Relaxed surfaces of CaBi2O4 (R-3m)

Miller indices refer to the conventional cell with roughly a = 3.8 Å, c = 27.6 Å. A slab's termination, or an adsorbate's site, needn't be the most stable one. Unless it was free, the lattice is the bulk crystal's, which may come from another functional.

A (0001) slab (4 Bi, 2 Ca and 8 O atoms), relaxed in r2SCAN+rVV10:
14
Lattice="3.9119 0 0 -1.9559 3.3878 0 0 0 30.5459" pbc="T T F"
Bi 0 0 7.511
O 0 2.259 7.63
O 0 0 9.511
Ca 0 2.259 10.477
O 1.956 1.129 11.445
O 0 2.259 13.336
Bi 1.956 1.129 13.447
Bi 0 2.259 17.099
O 1.956 1.129 17.21
O 0 2.259 19.101
Ca 1.956 1.129 20.069
O 0 0 21.035
O 1.956 1.129 22.916
Bi 0 0 23.035
